Relaxed structures: I-43d Bi4Ge3O12(100) on I-42m NiSi3P4(100)

1 cell of Bi4Ge3O12(100) on 2 of NiSi3P4(100), with [001] along [010]; the film is strained by −1.2% and −1.5% in the plane and +1.1% along its normal. The learned potential PET-MAD placed the film on the substrate, for up to three pairs of terminations. DFT then relaxed up to 6 Å on each side of the interface, with the rest of the substrate held and the rest of the film rigid, and the same atoms of each slab alone.

The interface (28 Bi, 21 Ge, 18 Ni, 84 O, 72 P and 54 Si atoms), relaxed in r2SCAN+rVV10:
277
Lattice="10.3096 0 0 0 10.3379 0 0 0 57.6" pbc="T T F"
P 4.309 2.112 7.091
P 9.464 2.112 7.091
P 0.665 3.817 7.069
P 5.82 3.817 7.069
Si 2.992 7.216 8.022
Si 8.147 7.216 8.022
Si 2.526 2.878 8.247
Si 7.68 2.878 8.247
Si 4.815 5.405 8.446
Si 9.97 5.405 8.446
Ni 4.633 0.559 8.584
Ni 9.788 0.559 8.584
P 1.307 1.265 9.385
P 6.462 1.265 9.385
P 3.951 8.951 9.361
P 9.106 8.951 9.361
P 1.39 6.361 9.572
P 6.545 6.361 9.572
P 3.64 4.067 9.847
P 8.795 4.067 9.847
Si 5.049 2.52 10.722
Si 10.204 2.52 10.722
Si 2.655 10.29 10.678
Si 7.809 10.29 10.678
Si 0.144 7.797 10.776
Si 5.299 7.797 10.776
Ni 2.431 5.259 11.137
Ni 7.586 5.259 11.137
P 3.894 1.187 12.127
P 9.049 1.187 12.127
P 1.215 3.823 12.095
P 6.37 3.823 12.095
P 3.898 6.489 12.074
P 9.053 6.489 12.074
P 1.304 9.158 12.139
P 6.459 9.158 12.139
Ni 0 0 13.386
Ni 5.155 0 13.386
Si 2.577 2.584 13.386
Si 7.732 2.584 13.386
Si 0 5.169 13.386
Si 5.155 5.169 13.386
Si 2.577 7.753 13.386
Si 7.732 7.753 13.386
P 1.245 1.228 14.631
P 6.4 1.228 14.631
P 3.91 9.11 14.631
P 9.064 9.11 14.631
P 3.823 3.942 14.718
P 8.977 3.942 14.718
P 1.332 6.396 14.718
P 6.487 6.396 14.718
Si 2.577 0 15.963
Si 7.732 0 15.963
Si 0 2.584 15.963
Si 5.155 2.584 15.963
Ni 2.577 5.169 15.963
Ni 7.732 5.169 15.963
Si 0 7.753 15.963
Si 5.155 7.753 15.963
P 1.332 3.942 17.208
P 6.487 3.942 17.208
P 3.823 6.396 17.208
P 8.977 6.396 17.208
P 3.91 1.228 17.295
P 9.064 1.228 17.295
P 1.245 9.11 17.295
P 6.4 9.11 17.295
Ni 0 0 18.54
Ni 5.155 0 18.54
Si 2.577 2.584 18.54
Si 7.732 2.584 18.54
Si 0 5.169 18.54
Si 5.155 5.169 18.54
Si 2.577 7.753 18.54
Si 7.732 7.753 18.54
P 1.245 1.228 19.785
P 6.4 1.228 19.785
P 3.91 9.11 19.785
P 9.064 9.11 19.785
P 3.823 3.942 19.873
P 8.977 3.942 19.873
P 1.332 6.396 19.873
P 6.487 6.396 19.873
Si 2.577 0 21.118
Si 7.732 0 21.118
Si 0 2.584 21.118
Si 5.155 2.584 21.118
Ni 2.577 5.169 21.118
Ni 7.732 5.169 21.118
Si 0 7.753 21.118
Si 5.155 7.753 21.118
P 3.91 1.228 22.45
P 9.064 1.228 22.45
P 1.332 3.942 22.363
P 6.487 3.942 22.363
P 3.823 6.396 22.363
P 8.977 6.396 22.363
P 1.245 9.11 22.45
P 6.4 9.11 22.45
Ni 0 0 23.695
Ni 5.155 0 23.695
Si 2.577 2.584 23.695
Si 7.732 2.584 23.695
Si 0 5.169 23.695
Si 5.155 5.169 23.695
Si 2.577 7.753 23.695
Si 7.732 7.753 23.695
P 6.428 1.201 24.86
P 3.91 9.115 24.934
P 9.107 9.063 24.949
P 1.215 1.242 24.971
P 3.803 3.952 25.018
P 8.947 3.973 25.038
P 1.42 6.321 25.075
P 6.463 6.455 25.061
Si 5.185 2.558 26.137
Si 7.75 0.017 26.224
Si 10.237 2.608 26.314
Ni 7.768 5.272 26.268
Si 0.018 7.648 26.316
Si 2.552 10.302 26.266
Si 5.176 7.862 26.358
Ni 2.734 5.128 26.506
P 6.394 4.028 27.337
P 3.927 1.238 27.477
P 8.84 1.341 27.639
P 1.2 3.939 27.616
P 1.178 9.085 27.64
P 8.967 6.477 27.656
P 3.773 6.683 27.717
P 6.52 9.2 27.666
Si 4.357 4.607 28.074
Ni 5.668 0.642 28.714
Si 8.544 8.541 28.685
Ni 10.002 10.209 28.67
Si 2.379 2.342 28.773
Si 7.261 2.589 28.866
Si 10.004 4.989 29.068
Si 2.661 8.136 29.081
O 3.751 9.251 29.381
P 1.079 1.043 29.961
P 3.826 3.547 29.966
P 8.445 3.902 30.234
P 5.539 2.06 30.35
O 0.634 5.496 30.319
O 2.023 7.723 30.508
Ge 5.168 9.647 30.486
O 5.954 8.128 30.867
Ge 1.187 6.588 31.628
Bi 8.035 7.655 31.615
Bi 4.782 6.016 31.726
Bi 0.428 2.991 31.768
O 8.286 9.801 31.806
O 4.263 10.014 31.955
O 2.634 1.992 32.413
Bi 2.185 10.222 32.408
O 10.252 7.351 32.543
O 2.394 5.816 32.577
O 6.745 5.928 32.616
O 10.265 1.254 32.806
O 4.769 4.153 32.768
Ge 8.882 0.241 33.233
Ge 3.761 2.905 33.417
O 4.645 7.024 33.552
O 7.64 7.99 33.745
O 7.604 1.097 34.06
Bi 7.08 3.394 34.077
O 4.986 1.973 34.225
Bi 5.542 10.135 34.161
Ge 6.313 6.855 34.286
O 9.22 3.645 34.359
O 9.785 9.7 34.468
O 3.268 10.11 34.462
O 2.691 3.676 34.567
Bi 2.801 5.859 34.913
Bi 9.72 7.628 34.981
O 1.557 8.012 34.978
O 0.726 5.548 35.14
O 6.75 5.439 35.298
O 5.775 8.116 35.492
Ge 10.111 4.186 35.75
Ge 2.388 9.336 35.779
O 7.051 2.872 36.196
O 5.421 0.292 36.268
O 1.514 0.324 36.51
O 0.659 2.854 36.509
Bi 9.667 0.727 36.65
Bi 2.818 2.45 36.65
Ge 6.243 1.587 37.093
O 2.868 4.606 37.1
O 9.25 4.969 37.089
O 3.231 8.546 37.088
O 9.614 8.912 37.103
Bi 7.099 5.025 37.543
Bi 5.381 8.492 37.544
O 4.977 6.333 37.678
O 7.505 7.185 37.68
O 7.497 0.782 38.017
O 4.989 2.397 38.014
Ge 3.649 5.462 38.415
Ge 8.832 8.057 38.417
O 10.077 0.937 38.797
O 2.404 2.246 38.798
O 2.389 6.385 39.196
O 10.095 7.135 39.195
Bi 0.245 5.02 39.312
Bi 1.924 8.499 39.314
Ge 1.086 1.591 39.744
O 8.428 4.842 39.719
O 4.051 8.681 39.717
O 4.325 4.563 39.759
O 8.157 8.955 39.763
Bi 7.976 0.745 40.172
Bi 4.508 2.436 40.168
O 5.862 0.285 40.288
O 6.622 2.895 40.282
O 1.743 0.27 40.685
O 0.43 2.911 40.688
Ge 7.535 4.161 41.066
Ge 4.947 9.355 41.066
O 0.277 5.503 41.466
O 1.893 8.011 41.464
O 6.669 5.492 41.803
O 5.814 8.024 41.801
Bi 4.512 5.896 41.943
Bi 7.973 7.619 41.943
O 8.386 3.377 42.381
O 4.46 3.743 42.396
Ge 1.088 6.756 42.386
O 8.023 9.775 42.393
O 4.095 10.137 42.382
Bi 0.227 3.323 42.837
Bi 1.944 10.194 42.836
O 10.132 1.164 42.971
O 2.35 2.016 42.973
O 2.342 5.951 43.31
O 10.144 7.566 43.307
Ge 8.808 0.285 43.707
Ge 3.702 2.871 43.697
O 7.567 7.395 44.044
O 4.909 6.125 44.148
O 5.006 1.951 44.382
O 7.565 1.127 44.608
Bi 5.39 10.138 44.579
Bi 7.179 3.278 44.676
O 3.222 9.963 44.902
O 3.056 3.732 45.095
Ge 6.291 6.716 45.051
O 9.469 9.733 45.093
O 9.348 3.18 45.221
O 1.425 8.011 45.398
Bi 2.802 5.949 45.451
Bi 9.652 7.44 45.453
O 0.644 5.42 45.57
O 7.186 5.434 45.855
O 5.847 8.162 45.948
Ge 2.359 9.222 46.267
Ge 10.196 4.106 46.507
O 5.088 0.355 46.631
O 6.799 2.873 46.77
Bi 2.984 2.09 46.938
O 1.588 0.277 47.002
Bi 9.403 0.588 47.015
O 1.05 3.046 47.276
O 3.193 8.146 47.32
O 5.077 6.023 47.527
Ge 6.06 1.464 47.615
O 9.175 4.867 47.661
O 9.597 8.893 47.655
Bi 6.994 4.947 47.992
Bi 5.217 8.03 47.989
O 7.451 0.486 48.077
O 7.505 7.183 48.302
O 4.736 2.204 48.484
Ge 8.693 8.223 49.018
O 8.956 8.559 50.591

The strained slab of I-43d Bi4Ge3O12(100) alone (28 Bi, 21 Ge and 84 O atoms), relaxed in r2SCAN+rVV10:
133
Lattice="10.3096 0 0 0 10.3379 0 0 0 34.56" pbc="T T F"
O 5.243 8.11 7.036
O 2.406 7.91 8.248
O 0.615 5.225 8.332
Ge 4.13 8.55 8.258
Bi 7.143 7.709 8.457
O 6.719 5.602 8.629
Bi 4.669 5.486 8.744
O 3.744 10.182 8.788
Ge 1.333 6.646 9.026
O 4.514 3.419 9.108
O 9.721 1.598 9.428
O 7.52 9.884 9.381
O 5.166 7.949 9.61
O 0.103 7.667 9.744
Bi 1.884 10.118 9.796
O 2.222 1.917 9.903
Bi 0.466 3.477 9.859
O 2.551 5.949 10.082
Ge 8.681 0.452 10.275
Ge 3.683 2.777 10.468
O 7.562 7.36 10.674
O 5.053 5.548 10.955
Bi 5.581 10.136 11.212
Bi 6.984 3.335 11.329
O 7.559 1.203 11.443
O 4.94 1.979 11.381
O 9.751 9.88 11.391
O 9.24 3.531 11.606
Ge 6.263 6.665 11.621
O 3.198 10.019 11.569
O 2.811 3.735 11.671
Bi 9.687 7.692 11.76
O 0.719 5.435 12.129
Bi 2.887 5.908 12.164
O 1.528 8.024 12.164
O 5.557 7.998 12.548
O 7.081 5.433 12.609
Ge 10.132 4.208 12.99
Ge 2.373 9.3 12.981
O 5.497 0.246 13.407
O 6.988 2.907 13.416
O 1.521 0.305 13.705
O 0.666 2.836 13.704
Bi 9.674 0.708 13.845
Bi 2.825 2.431 13.846
Ge 6.25 1.568 14.289
O 2.875 4.587 14.296
O 9.257 4.95 14.285
O 3.238 8.527 14.284
O 9.621 8.893 14.299
Bi 7.106 5.006 14.739
Bi 5.389 8.473 14.739
O 4.985 6.314 14.874
O 7.512 7.166 14.876
O 7.504 0.763 15.212
O 4.996 2.378 15.209
Ge 3.656 5.442 15.61
Ge 8.839 8.038 15.612
O 10.085 0.918 15.993
O 2.411 2.227 15.993
O 2.396 6.365 16.391
O 10.103 7.116 16.39
Bi 0.252 5.001 16.508
Bi 1.931 8.48 16.509
Ge 1.093 1.572 16.939
O 8.435 4.823 16.914
O 4.058 8.662 16.913
O 4.332 4.544 16.955
O 8.164 8.936 16.959
Bi 7.983 0.726 17.367
Bi 4.515 2.417 17.363
O 5.869 0.266 17.483
O 6.629 2.876 17.478
O 1.751 0.251 17.881
O 0.437 2.892 17.884
Ge 7.542 4.142 18.261
Ge 4.954 9.336 18.261
O 0.284 5.484 18.661
O 1.9 7.992 18.659
O 6.676 5.473 18.998
O 5.821 8.005 18.997
Bi 4.519 5.877 19.138
Bi 7.98 7.6 19.139
O 8.393 3.358 19.576
O 4.467 3.724 19.592
Ge 1.095 6.737 19.582
O 8.03 9.756 19.589
O 4.102 10.118 19.578
Bi 0.234 3.304 20.032
Bi 1.951 10.175 20.032
O 10.139 1.145 20.167
O 2.357 1.997 20.169
O 2.349 5.932 20.505
O 10.151 7.547 20.502
Ge 8.815 0.266 20.902
Ge 3.709 2.852 20.893
O 7.574 7.376 21.239
O 4.916 6.105 21.343
O 5.014 1.932 21.577
O 7.572 1.108 21.804
Bi 5.397 10.119 21.774
Bi 7.186 3.259 21.871
O 3.229 9.944 22.098
Ge 6.298 6.697 22.246
O 3.063 3.713 22.291
O 9.476 9.714 22.288
O 9.355 3.161 22.416
Bi 2.809 5.93 22.647
Bi 9.659 7.421 22.648
O 1.432 7.992 22.594
O 0.651 5.401 22.765
O 7.193 5.415 23.051
O 5.854 8.143 23.143
Ge 2.366 9.203 23.462
Ge 10.203 4.087 23.702
O 5.095 0.336 23.826
O 6.806 2.854 23.965
Bi 2.991 2.071 24.134
O 1.595 0.258 24.198
Bi 9.41 0.569 24.21
O 1.057 3.027 24.471
O 3.2 8.127 24.515
O 5.084 6.004 24.722
Ge 6.068 1.445 24.811
O 9.182 4.848 24.857
O 9.604 8.873 24.851
Bi 7.001 4.928 25.188
Bi 5.224 8.011 25.184
O 7.458 0.468 25.273
O 7.512 7.164 25.497
O 4.743 2.185 25.679
Ge 8.7 8.204 26.213
O 8.963 8.54 27.786

The interface (28 Bi, 21 Ge, 18 Ni, 84 O, 72 P and 54 Si atoms), relaxed in r2SCAN+rVV10:
277
Lattice="10.3096 0 0 0 10.3379 0 0 0 57.6" pbc="T T F"
P 1.704 4.576 6.955
P 6.859 4.576 6.955
P 3.296 6.228 7.019
P 8.451 6.228 7.019
Si 2.792 2.784 8.011
Si 7.947 2.784 8.011
Si 5.099 5.339 8.287
Si 10.254 5.339 8.287
Si 2.261 7.88 8.357
Si 7.415 7.88 8.357
Ni 0.871 9.695 8.687
Ni 6.026 9.695 8.687
P 1.3 1.422 9.246
P 6.455 1.422 9.246
P 4.037 9.041 9.346
P 9.192 9.041 9.346
P 3.863 3.975 9.62
P 9.018 3.975 9.62
P 1.308 6.384 9.768
P 6.463 6.384 9.768
Si 2.551 10.32 10.533
Si 7.705 10.32 10.533
Si 5.148 2.533 10.744
Si 10.303 2.533 10.744
Ni 2.603 5.135 10.934
Ni 7.757 5.135 10.934
Si 0.029 7.822 10.854
Si 5.184 7.822 10.854
P 1.305 3.881 12.044
P 6.46 3.881 12.044
P 3.869 1.187 12.06
P 9.023 1.187 12.06
P 3.838 6.439 12.064
P 8.993 6.439 12.064
P 1.314 9.171 12.112
P 6.469 9.171 12.112
Ni 0 0 13.352
Ni 5.155 0 13.352
Si 2.577 2.584 13.352
Si 7.732 2.584 13.352
Si 0 5.169 13.352
Si 5.155 5.169 13.352
Si 2.577 7.753 13.352
Si 7.732 7.753 13.352
P 1.245 1.228 14.597
P 6.4 1.228 14.597
P 3.91 9.11 14.597
P 9.064 9.11 14.597
P 3.823 3.942 14.684
P 8.977 3.942 14.684
P 1.332 6.396 14.684
P 6.487 6.396 14.684
Si 2.577 0 15.929
Si 7.732 0 15.929
Si 0 2.584 15.929
Si 5.155 2.584 15.929
Ni 2.577 5.169 15.929
Ni 7.732 5.169 15.929
Si 0 7.753 15.929
Si 5.155 7.753 15.929
P 1.332 3.942 17.174
P 6.487 3.942 17.174
P 3.823 6.396 17.174
P 8.977 6.396 17.174
P 3.91 1.228 17.261
P 9.064 1.228 17.261
P 1.245 9.11 17.261
P 6.4 9.11 17.261
Ni 0 0 18.507
Ni 5.155 0 18.507
Si 2.577 2.584 18.507
Si 7.732 2.584 18.507
Si 0 5.169 18.507
Si 5.155 5.169 18.507
Si 2.577 7.753 18.507
Si 7.732 7.753 18.507
P 1.245 1.228 19.752
P 6.4 1.228 19.752
P 3.823 3.942 19.839
P 8.977 3.942 19.839
P 1.332 6.396 19.839
P 6.487 6.396 19.839
P 3.91 9.11 19.752
P 9.064 9.11 19.752
Si 2.577 0 21.084
Si 7.732 0 21.084
Si 0 2.584 21.084
Si 5.155 2.584 21.084
Ni 2.577 5.169 21.084
Ni 7.732 5.169 21.084
Si 0 7.753 21.084
Si 5.155 7.753 21.084
P 1.332 3.942 22.329
P 6.487 3.942 22.329
P 3.823 6.396 22.329
P 8.977 6.396 22.329
P 3.91 1.228 22.416
P 9.064 1.228 22.416
P 1.245 9.11 22.416
P 6.4 9.11 22.416
Ni 0 0 23.661
Ni 5.155 0 23.661
Si 2.577 2.584 23.661
Si 7.732 2.584 23.661
Si 0 5.169 23.661
Si 5.155 5.169 23.661
Si 2.577 7.753 23.661
Si 7.732 7.753 23.661
P 1.268 1.194 24.94
P 6.426 1.207 24.935
P 3.867 9.143 24.901
P 9.066 9.14 24.938
P 3.851 3.897 24.97
P 8.899 3.963 24.977
P 6.529 6.372 24.993
P 1.272 6.476 24.987
Ni 2.53 5.161 26.077
Si 5.205 7.811 26.13
Si 10.191 2.551 26.156
Si 7.781 0.035 26.333
Si 5.213 2.592 26.264
Ni 7.718 5.155 26.322
Si 10.301 7.833 26.337
Si 2.615 10.328 26.39
P 1.119 4.05 27.205
P 3.893 6.357 27.2
P 8.969 6.455 27.543
P 6.408 9.075 27.543
P 6.506 3.868 27.605
P 9.102 1.3 27.714
P 3.875 1.385 27.65
P 1.228 9.172 27.797
Ni 4.602 9.896 28.293
Si 2.119 2.572 28.504
Si 2.726 7.62 28.587
Si 5.021 5.151 28.72
Si 10.229 5.086 28.823
Ni 0.673 0.798 28.851
Si 7.777 7.849 28.912
Si 7.657 2.538 29.145
O 3.817 8.494 29.49
P 3.202 4.191 29.839
P 1.806 5.944 29.869
P 6.499 6.279 30.045
O 6.822 1.619 30.18
P 8.927 4.022 30.3
O 0.735 1.159 30.678
Ge 5.043 7.87 30.693
Bi 4.77 1.167 31.331
O 5.878 9.315 31.282
Bi 8.161 9.607 31.31
O 2.287 9.072 31.51
O 8.612 7.607 31.809
Ge 1.39 0.141 31.93
O 4.159 7.055 31.985
O 5.015 3.154 32.127
Bi 0.48 3.5 32.431
Bi 2.057 7.116 32.499
O 10.269 5.531 32.691
O 2.549 1.222 32.755
O 2.442 4.733 32.767
O 10.225 10.037 32.794
Ge 3.936 3.968 33.232
Ge 9.018 6.643 33.18
O 5.194 0.765 33.4
O 7.688 9.636 33.627
O 7.661 5.813 33.911
O 5.148 4.987 34.035
Bi 7.125 3.702 34.05
Bi 5.537 7.13 34.068
O 9.38 3.312 34.351
Ge 6.417 0.13 34.474
O 3.411 7.2 34.519
O 9.754 7.54 34.502
O 3.446 3.075 34.666
Bi 3.048 1.001 34.901
O 1.627 9.203 34.922
Bi 9.796 9.694 34.874
O 0.939 1.479 35.09
O 7.004 1.515 35.384
O 5.579 9.258 35.428
Ge 10.256 2.726 35.788
Ge 2.481 7.958 35.799
O 7.157 4.107 36.159
O 5.593 6.656 36.217
O 0.767 4.09 36.521
O 1.623 6.621 36.522
Bi 2.926 4.495 36.663
Bi 9.775 6.218 36.662
O 9.358 1.976 37.102
O 2.976 2.339 37.112
Ge 6.351 5.357 37.106
O 9.723 8.371 37.116
O 3.34 8.737 37.101
Bi 7.207 1.92 37.556
Bi 5.49 8.791 37.556
O 5.086 0.612 37.691
O 7.613 10.098 37.693
O 5.098 4.548 38.026
O 7.605 6.162 38.029
Ge 3.757 1.483 38.427
Ge 8.94 9.226 38.429
O 2.512 4.699 38.81
O 10.186 6.008 38.81
O 2.497 0.56 39.208
O 10.204 10.148 39.207
Bi 0.354 1.925 39.325
Bi 2.032 8.783 39.326
O 8.536 2.103 39.731
O 4.16 8.602 39.73
O 4.433 2.381 39.772
Ge 1.194 5.354 39.756
O 8.266 8.328 39.775
Bi 4.616 4.508 40.18
Bi 8.085 6.2 40.184
O 6.731 4.05 40.295
O 5.97 6.66 40.3
O 0.539 4.034 40.7
O 1.852 6.675 40.697
Ge 7.644 2.784 41.078
Ge 5.056 7.928 41.078
O 0.385 1.442 41.478
O 2.001 9.272 41.476
O 6.777 1.452 41.815
O 5.922 9.259 41.814
Bi 4.621 1.049 41.955
Bi 8.081 9.664 41.955
Ge 1.196 0.189 42.399
O 4.568 3.202 42.409
O 8.494 3.568 42.393
O 4.204 7.145 42.395
O 8.131 7.508 42.405
Bi 0.335 3.622 42.849
Bi 2.053 7.089 42.849
O 2.458 4.929 42.985
O 10.241 5.781 42.984
O 2.45 0.994 43.322
O 10.252 9.717 43.319
Ge 3.811 4.073 43.71
Ge 8.917 6.66 43.719
O 7.675 9.888 44.056
O 5.017 0.82 44.16
O 5.115 4.994 44.394
O 7.673 5.817 44.62
Bi 5.499 7.144 44.591
Bi 7.288 3.666 44.688
O 3.33 7.32 44.915
Ge 6.4 0.229 45.063
O 3.165 3.213 45.108
O 9.577 7.55 45.105
O 9.456 3.764 45.233
O 1.533 9.272 45.411
Bi 2.91 0.996 45.464
Bi 9.76 9.843 45.465
O 0.752 1.525 45.582
O 7.295 1.51 45.868
O 5.956 9.12 45.96
Ge 2.467 8.061 46.279
Ge 10.304 2.839 46.519
O 5.196 6.59 46.643
O 6.908 4.072 46.782
Bi 3.092 4.854 46.95
Bi 9.512 6.357 47.027
O 1.697 6.668 47.015
O 1.158 3.899 47.288
O 3.301 9.137 47.332
O 5.185 0.922 47.539
Ge 6.169 5.481 47.628
O 9.284 2.078 47.674
O 9.705 8.39 47.667
Bi 7.102 1.998 48.005
Bi 5.325 9.253 48.001
O 7.559 6.458 48.089
O 7.613 10.1 48.314
O 4.845 4.74 48.496
Ge 8.802 9.06 49.03
O 9.065 8.724 50.603
